Relaxed structures from a DFT study of interstitial C at the C core of the basal 30° Shockley partial in SiC (P63mc)

They can include metastable forms and reference structures, such as a clean host or a free molecule. Learned potentials proposed many of the starting structures, and made any amorphous part.

The defect in the dipole's cell (C449Si448), relaxed in r2SCAN:
897
Lattice="19.1785 -20.1684 -0.681 18.2296 20.1684 0.7312 0 0 12.3107" pbc="T T T"
C 10.123 -0.377 0.001
C 15.377 -0.326 0.025
C 19.049 -2.834 0.133
Si 15.477 -2.214 0.141
Si 20.816 -2.2 0.117
C 17.269 -17.956 0.209
Si 20.836 -17.334 0.222
C 15.553 -5.368 0.24
C 20.895 -5.355 0.233
Si 19.103 -4.729 0.211
C 13.721 -2.847 0.198
C 24.431 -2.801 0.18
Si 26.207 -2.138 0.196
C 15.553 -15.433 0.291
C 20.89 -15.443 0.27
Si 19.116 -14.81 0.272
C 19.143 -12.914 0.296
C 24.503 -12.926 0.338
Si 15.586 -12.285 0.322
Si 20.928 -12.292 0.303
C 15.591 -10.399 0.315
C 20.933 -10.4 0.308
Si 17.368 -9.77 0.298
Si 22.715 -9.766 0.334
C 12.03 -7.882 0.33
C 17.358 -7.876 0.273
C 22.705 -7.864 0.322
Si 15.577 -7.255 0.279
Si 20.918 -7.246 0.282
Si 13.772 -4.74 0.264
Si 24.472 -4.698 0.277
Si 10.197 -2.228 0.284
C 13.806 -12.901 0.359
C 10.257 -10.387 0.412
C 26.289 -10.404 0.405
Si 12.036 -9.767 0.359
Si 10.253 -7.268 0.381
Si 26.284 -7.212 0.403
C 10.247 -5.388 0.366
C 26.279 -5.3 0.363
Si 28.071 -9.766 0.473
C 28.066 -7.854 0.491
Si 8.474 -4.774 0.473
C 8.47 -2.902 0.524
C 31.67 -5.349 0.607
Si 29.893 -4.698 0.552
C 29.937 -2.8 0.61
C 3.211 -2.848 0.677
Si 4.988 -2.22 0.659
Si 31.75 -2.191 0.699
C 5.063 -0.329 0.784
C 31.877 -0.296 0.846
Si 3.318 0.31 0.807
Si 8.602 0.278 0.791
Si 30.141 0.345 0.915
Si 35.417 0.321 0.858
C 3.426 2.201 0.912
C 30.202 2.244 1.028
Si 7.043 2.802 1.006
Si 33.74 2.846 0.971
C 7.088 4.695 1.044
Si 5.304 5.34 0.998
C 8.836 2.153 1.099
Si 28.481 2.972 1.142
Si 32.019 5.376 1.07
Si 7.113 7.86 1.07
C 28.492 4.829 1.16
Si 10.71 5.321 1.183
Si 26.712 5.421 1.237
C 10.697 7.228 1.165
C 26.71 7.298 1.225
Si 12.478 7.863 1.231
Si 28.489 7.907 1.164
C 12.467 9.761 1.233
Si 24.925 10.398 1.216
C 24.925 12.278 1.205
C 25 2.252 1.312
C 12.51 4.701 1.285
C 23.184 4.752 1.318
Si 16.082 5.354 1.334
Si 21.407 5.372 1.339
C 16.055 7.249 1.294
C 21.385 7.263 1.309
Si 17.83 7.877 1.309
Si 23.155 7.895 1.281
C 17.818 9.765 1.298
C 23.149 9.773 1.261
Si 14.25 10.394 1.273
Si 19.595 10.398 1.294
C 14.252 12.294 1.292
C 19.599 12.29 1.302
Si 12.471 12.925 1.26
Si 17.824 12.915 1.315
Si 23.154 12.906 1.262
C 17.847 14.804 1.349
C 23.168 14.789 1.294
Si 16.077 15.439 1.349
Si 21.403 15.429 1.34
Si 25.074 0.352 1.433
C 14.358 2.198 1.417
C 19.711 2.215 1.42
Si 12.546 2.806 1.361
Si 17.925 2.838 1.418
Si 23.226 2.864 1.367
C 17.87 4.727 1.358
C 16.126 17.334 1.414
Si 17.915 17.964 1.434
C 18.056 -0.321 1.542
C 23.343 -0.298 1.518
Si 14.471 0.304 1.549
Si 19.807 0.32 1.516
C 17.996 19.858 1.526
C 12.705 -0.345 1.6
C 19.938 -17.962 1.748
C 16.385 -2.843 1.685
C 21.729 -2.824 1.68
Si 12.83 -2.227 1.734
Si 18.146 -2.209 1.655
Si 23.5 -2.183 1.682
Si 18.171 -17.331 1.757
C 18.219 -15.44 1.806
Si 16.449 -14.805 1.829
Si 21.796 -14.818 1.82
C 21.821 -12.919 1.842
Si 18.254 -12.291 1.838
C 18.26 -10.402 1.838
Si 20.04 -9.77 1.842
C 14.693 -7.879 1.828
C 20.029 -7.873 1.822
Si 18.246 -7.253 1.805
C 12.895 -5.377 1.824
C 18.221 -5.364 1.76
C 23.58 -5.337 1.818
Si 16.437 -4.737 1.76
Si 21.781 -4.72 1.766
C 27.205 -2.722 1.817
C 16.473 -12.911 1.853
Si 12.925 -12.273 1.906
Si 23.609 -12.298 1.872
C 12.927 -10.394 1.892
C 23.611 -10.4 1.883
Si 14.703 -9.769 1.856
Si 25.394 -9.763 1.932
C 9.363 -7.89 1.931
C 25.387 -7.85 1.931
Si 12.914 -7.263 1.855
Si 23.597 -7.233 1.866
Si 11.118 -4.754 1.883
Si 27.189 -4.655 1.909
C 11.075 -2.843 1.854
Si 9.365 -9.77 1.957
Si 7.585 -7.28 2.001
Si 28.964 -7.223 2.047
C 7.59 -5.409 2.019
C 28.973 -5.317 2.06
Si 5.828 -4.758 2.099
Si 7.633 -2.269 2.104
Si 29.049 -2.159 2.149
Si 32.578 -4.721 2.17
C 5.858 -2.868 2.171
C 32.627 -2.824 2.237
Si 2.347 -2.21 2.233
Si 34.426 -2.2 2.278
C 7.723 -0.378 2.262
C 2.437 -0.316 2.337
Si 0.675 0.316 2.346
Si 5.978 0.288 2.335
Si 27.634 0.551 2.348
C 34.514 -0.305 2.381
Si 32.758 0.331 2.412
C 29.272 -0.292 2.459
C 6.12 2.175 2.508
C 32.844 2.221 2.504
Si 4.344 2.819 2.474
C 4.396 4.711 2.521
Si 31.092 2.863 2.57
C 31.126 4.752 2.615
Si 8.005 5.307 2.608
C 8.011 7.22 2.618
C 27.62 2.37 2.705
Si 9.79 2.741 2.694
C 9.801 4.653 2.686
Si 29.371 5.42 2.691
C 29.378 7.298 2.695
Si 9.795 7.851 2.691
C 9.788 9.757 2.704
C 25.817 9.779 2.747
Si 25.853 2.918 2.822
C 25.829 4.791 2.794
Si 13.402 5.336 2.822
Si 24.056 5.396 2.841
C 13.379 7.236 2.784
C 24.045 7.281 2.817
Si 15.157 7.87 2.824
Si 20.495 7.883 2.846
Si 25.819 7.904 2.77
C 15.144 9.761 2.817
C 20.485 9.768 2.83
Si 11.569 10.395 2.763
Si 16.925 10.395 2.835
Si 22.261 10.4 2.805
C 11.568 12.302 2.785
C 16.929 12.291 2.849
C 22.264 12.287 2.805
Si 15.15 12.916 2.84
Si 20.492 12.913 2.84
C 11.629 2.146 2.892
C 22.36 2.229 2.924
Si 15.252 2.83 2.943
Si 20.582 2.847 2.945
C 15.198 4.718 2.875
C 20.531 4.735 2.89
Si 18.75 5.362 2.889
C 18.723 7.255 2.853
C 15.174 14.808 2.872
C 20.512 14.799 2.875
Si 18.745 15.435 2.896
C 26.053 -0.247 2.988
Si 22.448 0.334 3.036
C 17.048 2.208 2.967
C 18.792 17.33 2.96
C 15.422 -0.332 3.083
C 20.701 -0.312 3.075
Si 17.163 0.313 3.061
C 19.049 -2.834 3.211
Si 15.496 -2.22 3.212
Si 20.814 -2.2 3.196
Si 11.845 0.261 3.158
C 17.27 -17.957 3.284
Si 20.848 -17.341 3.304
C 20.896 -15.449 3.35
C 17.361 -7.879 3.35
C 15.562 -5.375 3.316
C 20.894 -5.355 3.312
Si 13.784 -4.758 3.338
Si 19.104 -4.73 3.288
C 13.743 -2.867 3.267
C 24.446 -2.789 3.256
Si 26.234 -2.118 3.28
C 15.554 -15.433 3.367
Si 19.12 -14.813 3.351
C 13.807 -12.902 3.436
C 19.144 -12.916 3.374
C 24.505 -12.933 3.415
Si 15.587 -12.288 3.398
Si 20.93 -12.296 3.382
C 15.593 -10.402 3.391
C 20.933 -10.403 3.387
Si 12.037 -9.774 3.436
Si 17.37 -9.773 3.375
Si 22.715 -9.768 3.413
C 12.034 -7.892 3.408
C 22.705 -7.866 3.401
Si 15.583 -7.261 3.356
Si 20.918 -7.247 3.36
C 10.252 -5.416 3.445
C 26.281 -5.301 3.439
Si 24.478 -4.691 3.354
C 10.257 -10.388 3.489
C 26.289 -10.409 3.483
Si 28.071 -9.769 3.55
Si 10.255 -7.289 3.456
Si 26.284 -7.213 3.479
Si 8.475 -4.815 3.549
Si 10.238 -2.344 3.468
C 28.066 -7.856 3.568
Si 29.891 -4.699 3.634
C 8.484 -2.948 3.601
C 31.669 -5.35 3.685
C 29.933 -2.803 3.7
Si 4.997 -2.228 3.738
C 3.216 -2.847 3.754
Si 31.745 -2.186 3.783
Si 8.606 0.251 3.765
C 10.274 -0.516 3.89
C 5.13 -0.338 3.887
C 31.856 -0.292 3.942
Si 3.354 0.302 3.895
Si 35.419 0.321 3.929
Si 30.1 0.353 4.01
C 3.445 2.192 3.997
Si 33.74 2.847 4.047
C 30.204 2.242 4.112
Si 7.053 2.783 4.09
C 7.093 4.679 4.125
Si 5.309 5.33 4.078
Si 32.02 5.376 4.146
Si 7.115 7.853 4.15
C 8.831 2.107 4.163
Si 28.475 2.929 4.229
C 28.487 4.804 4.242
C 10.692 7.203 4.241
Si 28.488 7.908 4.241
Si 10.699 5.283 4.256
Si 26.713 5.415 4.315
C 26.71 7.295 4.303
Si 12.473 7.853 4.307
C 12.464 9.754 4.31
C 23.149 9.773 4.338
Si 24.925 10.396 4.293
C 24.926 12.276 4.282
Si 12.47 12.924 4.338
Si 23.154 12.901 4.338
C 25 2.261 4.387
Si 12.546 2.794 4.425
Si 23.226 2.865 4.442
C 12.508 4.686 4.354
C 17.87 4.726 4.436
C 23.184 4.753 4.395
Si 16.083 5.352 4.411
Si 21.407 5.372 4.417
C 16.055 7.248 4.372
C 21.385 7.263 4.386
Si 17.83 7.877 4.387
Si 23.155 7.895 4.358
C 17.818 9.765 4.375
Si 14.248 10.391 4.35
Si 19.596 10.397 4.371
C 14.251 12.291 4.369
C 19.6 12.29 4.378
Si 17.824 12.914 4.391
C 17.848 14.803 4.425
C 23.167 14.783 4.369
Si 16.077 15.438 4.426
Si 21.404 15.428 4.417
Si 25.113 0.369 4.494
C 14.369 2.193 4.486
C 19.712 2.215 4.499
Si 17.926 2.838 4.496
C 16.127 17.333 4.488
Si 17.916 17.963 4.508
C 12.873 -0.368 4.641
C 18.055 -0.32 4.627
C 23.362 -0.29 4.58
Si 14.563 0.3 4.609
Si 19.806 0.32 4.598
C 17.996 19.858 4.593
Si 18.149 -2.209 4.735
C 19.935 -17.963 4.824
Si 18.17 -17.331 4.833
C 18.223 -5.365 4.839
Si 16.439 -4.739 4.839
Si 21.783 -4.718 4.843
C 16.389 -2.844 4.766
C 21.732 -2.821 4.756
Si 12.887 -2.26 4.81
Si 23.504 -2.175 4.754
C 18.218 -15.441 4.883
Si 16.449 -14.806 4.907
Si 21.803 -14.826 4.9
C 16.472 -12.912 4.931
C 21.825 -12.924 4.921
Si 18.254 -12.292 4.916
C 18.26 -10.403 4.916
Si 14.707 -9.777 4.934
Si 20.04 -9.771 4.92
C 14.704 -7.891 4.906
C 20.029 -7.874 4.9
Si 12.929 -7.287 4.934
Si 18.247 -7.254 4.883
Si 23.597 -7.233 4.942
C 12.925 -5.414 4.904
C 23.581 -5.337 4.892
C 11.155 -2.985 4.942
C 27.196 -2.732 4.898
Si 12.925 -12.274 4.984
Si 23.613 -12.304 4.951
C 12.929 -10.396 4.97
C 23.612 -10.403 4.961
Si 9.365 -9.775 5.036
Si 25.395 -9.764 5.009
C 9.363 -7.896 5.012
C 25.387 -7.85 5.008
Si 11.15 -4.842 4.97
Si 27.187 -4.658 4.987
Si 7.584 -7.289 5.082
Si 28.963 -7.225 5.124
C 7.586 -5.418 5.102
C 28.971 -5.321 5.138
Si 5.818 -4.776 5.18
Si 32.58 -4.723 5.246
Si 7.607 -2.346 5.16
Si 29.02 -2.147 5.228
C 5.838 -2.889 5.251
C 32.633 -2.827 5.312
Si 2.341 -2.212 5.308
C 7.812 -0.468 5.292
Si 34.429 -2.201 5.354
C 10.292 -0.448 5.445
C 2.417 -0.319 5.394
Si 0.665 0.316 5.412
C 29.161 -0.262 5.52
C 34.523 -0.306 5.453
Si 6.05 0.256 5.494
Si 32.771 0.332 5.48
C 6.165 2.147 5.612
C 32.848 2.222 5.581
Si 4.368 2.8 5.565
Si 31.097 2.865 5.643
C 4.409 4.697 5.603
C 31.128 4.753 5.691
Si 8.01 5.288 5.691
C 8.013 7.207 5.697
C 27.592 2.373 5.778
Si 9.797 2.672 5.809
C 9.798 4.61 5.773
Si 29.373 5.422 5.76
C 29.378 7.299 5.77
Si 9.794 7.845 5.764
Si 25.818 7.903 5.847
C 9.787 9.753 5.779
C 25.816 9.777 5.825
Si 11.568 10.393 5.84
Si 25.838 2.929 5.897
C 25.823 4.798 5.874
Si 13.4 5.332 5.896
Si 24.053 5.399 5.919
C 13.378 7.232 5.858
C 18.723 7.255 5.931
C 24.043 7.283 5.895
Si 15.156 7.868 5.9
Si 20.495 7.883 5.924
C 15.144 9.76 5.894
C 20.485 9.768 5.907
Si 16.925 10.394 5.912
Si 22.261 10.398 5.882
C 11.567 12.3 5.862
C 16.929 12.29 5.926
C 22.264 12.284 5.882
Si 15.151 12.915 5.917
Si 20.491 12.911 5.917
C 15.175 14.807 5.949
C 25.947 -0.285 6.044
C 11.653 2.134 5.965
C 17.048 2.208 6.045
C 22.363 2.229 6.003
Si 15.251 2.828 6.019
Si 20.583 2.847 6.024
C 15.197 4.716 5.952
C 20.531 4.735 5.968
Si 18.75 5.361 5.967
C 20.51 14.797 5.95
Si 18.743 15.434 5.973
C 18.788 17.328 6.035
C 9.073 -0.336 6.093
Si 11.929 0.258 6.086
Si 22.459 0.335 6.107
Si 27.589 0.554 6.142
C 15.424 -0.331 6.183
C 20.709 -0.312 6.154
Si 17.165 0.313 6.154
C 19.051 -2.834 6.291
C 24.43 -2.801 6.335
Si 15.504 -2.22 6.299
Si 20.817 -2.2 6.274
C 17.269 -17.957 6.362
Si 20.842 -17.337 6.378
C 15.553 -15.433 6.446
C 20.893 -15.446 6.427
Si 19.118 -14.812 6.428
C 17.363 -7.88 6.429
Si 15.585 -7.262 6.435
Si 20.918 -7.247 6.437
C 15.566 -5.377 6.396
C 20.895 -5.355 6.389
Si 13.789 -4.761 6.422
Si 19.105 -4.729 6.367
Si 24.472 -4.698 6.433
C 13.755 -2.868 6.359
Si 10.213 -2.446 6.447
Si 26.207 -2.137 6.351
C 13.806 -12.902 6.514
C 19.144 -12.915 6.452
C 24.51 -12.94 6.493
Si 15.586 -12.288 6.477
Si 20.93 -12.296 6.458
C 15.593 -10.403 6.472
C 20.934 -10.402 6.464
Si 12.038 -9.776 6.516
Si 17.37 -9.773 6.453
Si 22.716 -9.768 6.49
C 12.034 -7.895 6.487
C 22.706 -7.865 6.478
Si 10.251 -7.298 6.542
C 10.246 -5.428 6.53
C 26.279 -5.301 6.519
C 10.257 -10.39 6.569
C 26.29 -10.409 6.559
Si 28.071 -9.769 6.626
C 28.065 -7.856 6.645
Si 26.284 -7.213 6.557
Si 8.465 -4.819 6.639
Si 29.893 -4.698 6.707
C 8.459 -2.946 6.683
C 31.67 -5.349 6.761
C 3.201 -2.854 6.829
C 29.937 -2.801 6.765
Si 4.976 -2.231 6.823
Si 31.751 -2.191 6.853
C 5.035 -0.343 6.934
C 31.877 -0.296 7.001
Si 3.307 0.304 6.95
Si 35.416 0.321 7.007
Si 30.141 0.345 7.07
C 3.433 2.194 7.072
Si 33.739 2.846 7.125
C 30.202 2.244 7.184
Si 7.087 2.745 7.21
C 7.11 4.659 7.211
Si 5.32 5.319 7.159
Si 32.018 5.376 7.225
Si 7.117 7.852 7.226
Si 28.481 2.972 7.297
C 28.492 4.828 7.316
Si 10.705 5.294 7.33
C 10.694 7.21 7.313
Si 28.488 7.905 7.32
C 8.919 2.127 7.399
C 12.509 4.691 7.428
Si 26.711 5.42 7.392
C 16.054 7.248 7.449
C 26.709 7.298 7.381
Si 12.475 7.855 7.382
Si 23.154 7.894 7.436
C 12.465 9.755 7.387
C 23.148 9.773 7.417
Si 14.248 10.391 7.428
Si 19.596 10.397 7.449
Si 24.925 10.395 7.373
C 14.251 12.292 7.447
C 24.925 12.275 7.364
Si 12.471 12.924 7.414
Si 23.151 12.897 7.418
C 23.161 14.774 7.449
C 25 2.252 7.468
Si 12.552 2.801 7.51
Si 23.226 2.864 7.523
C 17.869 4.727 7.513
C 23.184 4.752 7.474
Si 16.081 5.352 7.488
Si 21.406 5.372 7.495
C 21.385 7.263 7.464
Si 17.829 7.877 7.464
C 17.817 9.765 7.453
C 19.6 12.289 7.456
Si 17.824 12.914 7.469
C 17.847 14.803 7.502
Si 16.076 15.438 7.503
Si 21.399 15.424 7.495
Si 25.074 0.352 7.589
C 14.362 2.193 7.562
C 19.71 2.216 7.577
Si 17.924 2.838 7.575
C 16.125 17.333 7.566
Si 17.914 17.963 7.586
C 12.726 -0.358 7.702
C 18.057 -0.32 7.71
C 23.343 -0.298 7.675
Si 14.491 0.3 7.68
Si 19.808 0.321 7.678
C 17.993 19.857 7.669
C 21.729 -2.824 7.838
Si 18.149 -2.209 7.816
Si 23.5 -2.183 7.838
Si 8.933 0.261 7.849
C 19.93 -17.961 7.9
Si 18.167 -17.329 7.91
C 18.223 -5.364 7.918
Si 16.44 -4.737 7.92
Si 21.781 -4.72 7.922
C 16.39 -2.843 7.85
Si 12.847 -2.242 7.877
C 18.217 -15.439 7.96
Si 16.448 -14.804 7.984
Si 21.798 -14.819 7.977
C 16.472 -12.911 8.01
C 21.823 -12.92 7.998
Si 18.254 -12.29 7.993
Si 23.613 -12.304 8.027
C 12.928 -10.395 8.05
C 18.26 -10.402 7.994
C 23.613 -10.403 8.038
Si 14.704 -9.772 8.012
Si 20.04 -9.77 7.997
C 14.698 -7.883 7.983
C 20.029 -7.873 7.977
Si 12.919 -7.272 8.013
Si 18.247 -7.253 7.962
Si 23.597 -7.233 8.021
C 12.906 -5.39 7.981
C 23.58 -5.337 7.973
Si 11.129 -4.794 8.042
C 11.104 -2.895 7.991
C 27.205 -2.722 7.972
Si 12.925 -12.273 8.063
Si 9.364 -9.773 8.117
Si 25.395 -9.764 8.086
C 9.36 -7.896 8.095
C 25.387 -7.85 8.086
Si 27.189 -4.655 8.064
Si 7.582 -7.283 8.165
Si 28.964 -7.223 8.201
C 7.582 -5.411 8.188
C 28.973 -5.317 8.215
Si 5.812 -4.771 8.259
Si 32.578 -4.721 8.324
C 5.812 -2.902 8.33
Si 7.558 -2.254 8.284
Si 29.05 -2.159 8.304
C 32.628 -2.824 8.392
Si 2.335 -2.212 8.387
Si 34.427 -2.201 8.433
C 7.499 -0.473 8.484
C 2.406 -0.318 8.475
C 34.516 -0.305 8.534
Si 0.658 0.316 8.492
Si 5.922 0.27 8.517
Si 27.635 0.551 8.503
C 29.272 -0.292 8.614
Si 32.759 0.33 8.567
Si 4.349 2.815 8.638
C 6.12 2.161 8.687
C 32.844 2.221 8.659
Si 31.092 2.863 8.725
C 4.399 4.708 8.68
C 31.126 4.752 8.77
Si 8.015 5.305 8.771
Si 29.371 5.42 8.847
C 8.013 7.219 8.775
Si 9.796 7.851 8.841
C 27.621 2.37 8.86
Si 9.851 2.793 8.927
C 9.82 4.685 8.87
C 25.829 4.791 8.95
C 13.377 7.237 8.936
C 29.377 7.298 8.852
Si 25.818 7.903 8.926
C 9.789 9.757 8.856
C 25.815 9.777 8.905
Si 11.57 10.395 8.917
C 11.568 12.302 8.939
Si 25.853 2.918 8.978
C 15.195 4.716 9.029
C 20.53 4.735 9.046
Si 13.4 5.337 8.975
Si 18.748 5.361 9.045
Si 24.056 5.396 8.997
C 18.722 7.255 9.009
C 24.044 7.281 8.973
Si 15.156 7.869 8.977
Si 20.494 7.883 9.002
C 15.144 9.761 8.972
C 20.484 9.768 8.985
Si 16.925 10.395 8.99
Si 22.26 10.398 8.962
C 16.929 12.291 9.004
C 22.263 12.284 8.963
Si 15.151 12.917 8.994
Si 20.491 12.911 8.996
C 15.174 14.808 9.027
C 20.509 14.796 9.03
C 26.053 -0.247 9.143
C 11.673 2.182 9.055
C 17.042 2.208 9.122
C 22.359 2.229 9.081
Si 15.247 2.827 9.099
Si 20.58 2.847 9.102
Si 18.742 15.434 9.051
C 18.784 17.327 9.114
C 10.132 -0.392 9.209
C 15.383 -0.327 9.249
C 20.7 -0.312 9.235
Si 11.834 0.29 9.224
Si 17.142 0.313 9.223
Si 22.447 0.334 9.194
C 17.268 -17.956 9.439
Si 19.103 -4.729 9.446
C 13.728 -2.851 9.429
C 19.048 -2.834 9.371
C 24.447 -2.789 9.412
Si 15.483 -2.216 9.372
Si 20.814 -2.2 9.354
Si 26.235 -2.118 9.435
Si 20.832 -17.332 9.455
C 15.553 -15.432 9.523
C 20.888 -15.442 9.503
Si 19.115 -14.809 9.505
C 19.142 -12.913 9.53
Si 20.928 -12.292 9.535
C 15.592 -10.4 9.549
C 20.933 -10.4 9.541
Si 17.369 -9.771 9.531
C 17.359 -7.877 9.506
Si 15.579 -7.256 9.513
Si 20.917 -7.246 9.515
C 15.557 -5.369 9.473
C 20.894 -5.355 9.468
Si 13.777 -4.745 9.5
Si 24.478 -4.691 9.51
Si 10.191 -2.259 9.519
C 13.807 -12.901 9.592
C 24.509 -12.935 9.571
Si 15.586 -12.286 9.555
C 10.257 -10.386 9.648
C 26.29 -10.404 9.637
Si 12.036 -9.77 9.594
Si 22.715 -9.767 9.567
C 12.031 -7.886 9.564
C 22.705 -7.865 9.555
Si 10.251 -7.277 9.616
Si 26.284 -7.212 9.634
C 10.245 -5.401 9.6
C 26.281 -5.3 9.594
Si 28.072 -9.766 9.703
C 28.066 -7.854 9.722
Si 8.471 -4.776 9.714
C 31.67 -5.349 9.84
Si 29.891 -4.699 9.789
C 8.464 -2.909 9.765
C 3.196 -2.853 9.912
C 29.933 -2.802 9.855
Si 4.968 -2.222 9.893
Si 31.746 -2.186 9.938
C 5.001 -0.333 10.024
Si 3.285 0.31 10.041
C 31.858 -0.292 10.097
Si 35.417 0.322 10.086
C 3.417 2.202 10.147
Si 30.101 0.353 10.165
Si 33.739 2.847 10.202
Si 5.316 5.325 10.233
C 30.205 2.242 10.268
Si 7.082 2.752 10.26
C 7.108 4.668 10.283
Si 32.019 5.376 10.302
Si 7.115 7.86 10.303
C 8.926 2.148 10.421
Si 28.475 2.929 10.384
C 28.487 4.804 10.398
Si 10.717 5.332 10.42
C 10.699 7.234 10.397
Si 28.488 7.909 10.398
C 24.924 12.277 10.443
C 25 2.261 10.542
C 12.514 4.708 10.514
Si 26.714 5.416 10.47
C 16.053 7.248 10.527
C 21.385 7.264 10.542
C 26.711 7.295 10.459
Si 12.48 7.865 10.463
Si 17.829 7.877 10.542
Si 23.154 7.895 10.514
C 12.468 9.762 10.465
C 17.817 9.765 10.53
C 23.149 9.773 10.495
Si 14.251 10.395 10.506
Si 19.595 10.397 10.527
Si 24.925 10.397 10.452
C 14.252 12.294 10.525
C 19.599 12.289 10.535
Si 12.471 12.925 10.492
Si 17.824 12.915 10.547
Si 23.151 12.901 10.499
C 23.161 14.779 10.533
Si 9.069 0.246 10.603
Si 25.113 0.369 10.65
C 14.366 2.202 10.647
Si 12.559 2.818 10.596
Si 23.226 2.866 10.597
C 17.867 4.726 10.591
C 23.184 4.753 10.551
Si 16.08 5.352 10.567
Si 21.407 5.372 10.572
C 17.847 14.803 10.581
Si 16.077 15.438 10.581
Si 21.398 15.426 10.575
C 16.126 17.333 10.644
C 23.363 -0.29 10.735
C 19.707 2.215 10.655
Si 17.92 2.837 10.653
Si 17.914 17.963 10.665
C 12.735 -0.331 10.806
C 18.039 -0.32 10.784
Si 14.478 0.307 10.771
Si 19.797 0.32 10.754
C 17.994 19.858 10.751
C 16.377 -2.839 10.925
C 21.733 -2.821 10.912
Si 18.14 -2.208 10.892
Si 23.505 -2.175 10.91
C 19.927 -17.959 10.98
Si 18.165 -17.328 10.989
C 18.215 -15.438 11.039
Si 18.244 -7.252 11.039
C 18.219 -5.362 10.995
C 23.581 -5.336 11.048
Si 16.433 -4.734 10.996
Si 21.783 -4.718 10.999
Si 12.829 -2.219 10.959
Si 16.447 -14.804 11.063
Si 21.794 -14.815 11.052
C 16.471 -12.91 11.087
C 21.82 -12.916 11.075
Si 12.925 -12.271 11.14
Si 18.253 -12.289 11.071
Si 23.61 -12.299 11.103
C 12.927 -10.392 11.127
C 18.259 -10.4 11.071
C 23.612 -10.4 11.115
Si 14.703 -9.768 11.089
Si 20.039 -9.769 11.075
C 14.694 -7.879 11.061
C 20.028 -7.872 11.055
Si 12.916 -7.262 11.089
Si 23.597 -7.233 11.097
C 12.9 -5.38 11.057
Si 11.124 -4.756 11.111
Si 27.187 -4.658 11.142
C 11.093 -2.873 11.058
C 27.196 -2.732 11.053
Si 9.365 -9.766 11.193
Si 25.395 -9.761 11.164
C 9.362 -7.884 11.169
C 25.388 -7.848 11.163
Si 7.584 -7.273 11.238
Si 28.964 -7.224 11.28
C 7.587 -5.4 11.259
C 28.971 -5.321 11.293
Si 5.824 -4.753 11.332
Si 7.601 -2.234 11.345
Si 32.58 -4.722 11.402
C 5.839 -2.865 11.401
Si 29.021 -2.147 11.383
C 32.633 -2.827 11.468
Si 2.336 -2.21 11.468
Si 34.43 -2.2 11.511
Si 5.933 0.297 11.55
C 7.628 -0.356 11.572
C 2.402 -0.316 11.569
C 34.525 -0.305 11.612
Si 0.656 0.318 11.578
Si 32.772 0.332 11.637
C 29.161 -0.262 11.675
C 6.109 2.181 11.745
C 32.849 2.222 11.737
Si 4.338 2.825 11.705
Si 31.097 2.865 11.799
C 4.394 4.716 11.754
C 31.128 4.754 11.847
Si 8.011 5.316 11.843
C 27.592 2.373 11.933
C 9.814 4.695 11.937
Si 29.373 5.423 11.916
C 8.012 7.227 11.85
C 29.378 7.299 11.926
Si 9.796 7.86 11.923
C 9.788 9.762 11.936
Si 9.825 2.8 11.968
C 25.823 4.798 12.029
C 13.379 7.241 12.018
C 24.044 7.284 12.05
Si 25.819 7.904 12.003
C 15.145 9.763 12.05
C 25.817 9.779 11.981
Si 11.571 10.398 11.996
Si 22.26 10.399 12.04
C 11.569 12.304 12.017
C 22.262 12.285 12.041
C 11.655 2.193 12.133
Si 25.839 2.929 12.052
C 15.196 4.719 12.111
C 20.531 4.735 12.123
Si 13.403 5.341 12.059
Si 18.749 5.361 12.122
Si 24.053 5.4 12.074
C 18.722 7.255 12.086
Si 15.158 7.871 12.056
Si 20.494 7.883 12.079
C 20.485 9.768 12.063
Si 16.926 10.396 12.068
C 16.93 12.291 12.082
Si 15.151 12.917 12.073
Si 20.49 12.912 12.074
C 15.175 14.808 12.105
C 20.509 14.797 12.11
Si 18.742 15.435 12.13
C 25.948 -0.285 12.199
C 17.042 2.208 12.203
C 22.362 2.229 12.157
Si 15.247 2.829 12.181
Si 20.582 2.847 12.178
C 18.784 17.328 12.195
C 20.707 -0.312 12.305
Si 11.805 0.301 12.324
Si 17.137 0.313 12.306
Si 22.458 0.335 12.26
Si 27.589 0.554 12.297
